Relaxed structures from a DFT study of H at the coincidence interface of Rh(111) with N-terminated wurtzite AlN(000-1)

They can include metastable forms and reference structures, such as a clean host or a free molecule. Learned potentials proposed many of the starting structures, and made any amorphous part.

A slab (Al36HN36Rh84, net moment 8.8 μB), relaxed in r2SCAN with the first 30 atoms held:
157
Lattice="8.0621 4.6547 0 -8.0621 4.6547 0 0 0 36.51" pbc="T T F"
N -0.891 1.541 13.892
N -3.589 3.099 13.892
N 1.785 3.099 13.892
N -6.266 4.657 13.892
N -0.891 4.657 13.892
N 4.484 4.657 13.892
N -3.578 6.196 13.892
N 1.796 6.196 13.892
N -0.902 7.754 13.892
Al -2.676 1.566 14.522
Al 2.699 1.566 14.522
Al -0.02 3.099 14.522
Al 5.354 3.098 14.522
Al -2.675 4.632 14.522
Al 2.699 4.632 14.522
Al 0.012 6.221 14.522
Al 2.667 7.753 14.522
Al 0.012 9.287 14.522
Rh -0.451 0.773 16.915
Rh -4.474 3.101 16.915
Rh -1.79 3.099 16.866
Rh 0.9 3.101 16.915
Rh 3.584 3.099 16.866
Rh -5.821 5.422 16.915
Rh -3.138 5.429 16.915
Rh -0.447 5.422 16.915
Rh 2.237 5.428 16.915
Rh 4.928 5.422 16.915
Rh -1.787 7.756 16.915
Rh 0.897 7.754 16.866
N 0.001 3.099 6.498
N -2.686 7.754 6.498
N 2.688 7.754 6.498
N -2.686 4.651 6.665
N 2.689 4.651 6.666
N -5.373 6.202 6.666
N 0.001 6.202 6.665
N 5.376 6.202 6.666
N 0.001 9.305 6.666
Al -0.857 1.613 6.997
Al -3.657 3.099 6.997
Al 1.717 3.099 6.997
Al -6.232 4.585 6.997
Al -0.857 4.585 6.997
Al 4.518 4.585 6.997
Al -3.544 6.268 6.997
Al 1.831 6.267 6.997
Al -0.97 7.754 6.997
N -0.9 1.537 8.942
N -3.571 3.099 8.942
N 1.804 3.099 8.942
N -6.275 4.661 8.942
N -0.9 4.661 8.942
N 4.474 4.661 8.942
N -3.588 6.192 8.942
N 1.787 6.192 8.942
N -0.883 7.754 8.942
Al 0.001 3.099 9.471
Al -2.686 4.65 9.5
Al 2.689 4.65 9.5
Al -5.373 6.203 9.5
Al 0.001 6.203 9.5
Al 5.376 6.203 9.5
Al -2.687 7.754 9.47
Al 2.688 7.754 9.47
Al 0.002 9.305 9.5
N 0 3.099 11.399
N -2.685 4.649 11.414
N 2.689 4.649 11.415
N -5.373 6.203 11.415
N 0.002 6.204 11.414
N 5.377 6.204 11.414
N -2.688 7.754 11.399
N 2.687 7.754 11.399
N 0.002 9.304 11.414
Al -0.892 1.547 11.974
Al -3.586 3.099 11.974
Al 1.788 3.099 11.974
Al -6.267 4.651 11.974
Al -0.892 4.651 11.974
Al 4.482 4.651 11.974
Al -3.58 6.202 11.974
Al 1.795 6.202 11.974
Al -0.899 7.754 11.974
Rh -3.124 2.306 19.093
Rh -0.442 2.34 19.093
Rh 2.25 2.305 19.092
Rh -7.188 4.646 19.093
Rh -4.481 4.649 19.105
Rh -1.813 4.646 19.093
Rh 0.894 4.649 19.105
Rh 3.561 4.647 19.093
Rh 6.268 4.648 19.105
Rh -3.13 6.995 19.092
Rh -0.438 6.96 19.093
Rh 2.245 6.995 19.093
Rh -1.787 1.545 21.281
Rh 0.893 1.546 21.276
Rh -5.83 3.879 21.281
Rh -3.141 3.865 21.281
Rh -0.455 3.879 21.281
Rh 2.234 3.865 21.281
Rh 4.92 3.879 21.281
Rh -4.474 6.2 21.281
Rh -1.795 6.2 21.276
Rh 0.901 6.2 21.281
Rh 3.58 6.2 21.276
Rh -0.454 8.52 21.281
Rh -0.452 0.769 23.478
Rh -4.482 3.098 23.478
Rh -1.794 3.096 23.479
Rh 0.894 3.095 23.478
Rh 3.58 3.095 23.478
Rh -5.826 5.424 23.478
Rh -3.139 5.425 23.478
Rh -0.452 5.423 23.478
Rh 2.237 5.425 23.478
Rh 4.922 5.425 23.478
Rh -1.796 7.75 23.478
Rh 0.891 7.751 23.478
Rh -3.139 2.32 25.68
Rh -0.453 2.32 25.68
Rh 2.235 2.321 25.686
Rh -7.168 4.648 25.683
Rh -4.483 4.648 25.686
Rh -1.796 4.648 25.683
Rh 0.891 4.649 25.68
Rh 3.58 4.647 25.683
Rh 6.268 4.649 25.68
Rh -3.138 6.975 25.686
Rh -0.451 6.976 25.68
Rh 2.236 6.973 25.68
Rh -1.796 1.544 27.86
Rh 0.894 1.544 27.861
Rh -5.825 3.873 27.861
Rh -3.14 3.874 27.861
Rh -0.451 3.871 27.859
Rh 2.237 3.871 27.86
Rh 4.922 3.87 27.861
Rh -4.484 6.199 27.869
Rh -1.797 6.199 27.861
Rh 0.891 6.199 27.86
Rh 3.579 6.2 27.859
Rh -0.452 8.527 27.859
Rh -0.455 0.769 30.013
Rh -4.487 3.079 30.009
Rh -1.8 3.093 30.012
Rh 0.876 3.101 30.009
Rh 3.575 3.124 30.049
Rh -5.856 5.406 30.049
Rh -3.116 5.405 30.049
Rh -0.454 5.424 30.012
Rh 2.231 5.421 30.012
Rh 4.922 5.421 30.012
Rh 0.89 7.747 30.013
Rh -1.786 7.757 30.01
H -4.481 6.199 30.984
